Relaxed structures: GaTaO4

A uniaxial stress strained GaTaO4 along [100]. Positive strain is tensile. The atoms and the rest of the lattice relaxed, so that the only stress is the imposed one.

GaTaO4 (P2/c), -1% uniaxial strain along [100], relaxed in r2SCAN:
{"group": "P2/c", "cell": {"a": 4.548, "b": 5.597, "c": 4.982, "beta": 90.49}, "sites": [["Ga", "2e", 0, 0.1601, 0.75], ["O", "4g", 0.2295, 0.1142, 0.4203], ["O", "4g", 0.2706, 0.3857, 0.9194], ["Ta", "2f", 0.5, 0.3221, 0.25]]}

GaTaO4 (P2/c), -1% uniaxial strain along [100], relaxed in PBEsol:
{"group": "P2/c", "cell": {"a": 4.551, "b": 5.599, "c": 4.982, "beta": 90.46}, "sites": [["Ga", "2e", 0, 0.1599, 0.75], ["O", "4g", 0.2299, 0.1144, 0.4201], ["O", "4g", 0.2707, 0.3865, 0.9194], ["Ta", "2f", 0.5, 0.3233, 0.25]]}

GaTaO4 (P2/c), -0.5% uniaxial strain along [100], relaxed in r2SCAN:
{"group": "P2/c", "cell": {"a": 4.571, "b": 5.586, "c": 4.974, "beta": 90.51}, "sites": [["Ga", "2e", 0, 0.1609, 0.75], ["O", "4g", 0.2293, 0.1141, 0.4205], ["O", "4g", 0.2712, 0.3858, 0.9194], ["Ta", "2f", 0.5, 0.3212, 0.25]]}

GaTaO4 (P2/c), -0.5% uniaxial strain along [100], relaxed in PBEsol:
{"group": "P2/c", "cell": {"a": 4.574, "b": 5.587, "c": 4.974, "beta": 90.48}, "sites": [["Ga", "2e", 0, 0.1607, 0.75], ["O", "4g", 0.2296, 0.1142, 0.4203], ["O", "4g", 0.2713, 0.3867, 0.9194], ["Ta", "2f", 0.5, 0.3224, 0.25]]}

GaTaO4 (P2/c), +0.5% uniaxial strain along [100], relaxed in r2SCAN:
{"group": "P2/c", "cell": {"a": 4.617, "b": 5.564, "c": 4.958, "beta": 90.55}, "sites": [["Ga", "2e", 0, 0.1625, 0.75], ["O", "4g", 0.2288, 0.1137, 0.4208], ["O", "4g", 0.2724, 0.3861, 0.9194], ["Ta", "2f", 0.5, 0.3194, 0.25]]}

GaTaO4 (P2/c), +0.5% uniaxial strain along [100], relaxed in PBEsol:
{"group": "P2/c", "cell": {"a": 4.62, "b": 5.564, "c": 4.958, "beta": 90.53}, "sites": [["Ga", "2e", 0, 0.1624, 0.75], ["O", "4g", 0.2291, 0.1138, 0.4207], ["O", "4g", 0.2726, 0.387, 0.9194], ["Ta", "2f", 0.5, 0.3204, 0.25]]}

GaTaO4 (P2/c), +1% uniaxial strain along [100], relaxed in r2SCAN:
{"group": "P2/c", "cell": {"a": 4.64, "b": 5.552, "c": 4.95, "beta": 90.56}, "sites": [["Ga", "2e", 0, 0.1633, 0.75], ["O", "4g", 0.2285, 0.1136, 0.421], ["O", "4g", 0.273, 0.3863, 0.9194], ["Ta", "2f", 0.5, 0.3185, 0.25]]}

GaTaO4 (P2/c), +1% uniaxial strain along [100], relaxed in PBEsol:
{"group": "P2/c", "cell": {"a": 4.643, "b": 5.552, "c": 4.95, "beta": 90.55}, "sites": [["Ga", "2e", 0, 0.1632, 0.75], ["O", "4g", 0.2288, 0.1137, 0.4209], ["O", "4g", 0.2732, 0.3872, 0.9194], ["Ta", "2f", 0.5, 0.3195, 0.25]]}

GaTaO4 (P2/c), +1% uniaxial strain along [100], other dimensions held, relaxed in r2SCAN:
{"group": "P2/c", "cell": {"a": 4.64, "b": 5.575, "c": 4.966, "beta": 90.53}, "sites": [["Ga", "2e", 0, 0.1626, 0.75], ["O", "4g", 0.2285, 0.1144, 0.4203], ["O", "4g", 0.2733, 0.3857, 0.9195], ["Ta", "2f", 0.5, 0.3194, 0.25]]}

GaTaO4 (P2/c), +1% uniaxial strain along [100], other dimensions held, relaxed in PBEsol:
{"group": "P2/c", "cell": {"a": 4.643, "b": 5.575, "c": 4.966, "beta": 90.52}, "sites": [["Ga", "2e", 0, 0.1624, 0.75], ["O", "4g", 0.2288, 0.1146, 0.4201], ["O", "4g", 0.2736, 0.3866, 0.9194], ["Ta", "2f", 0.5, 0.3205, 0.25]]}
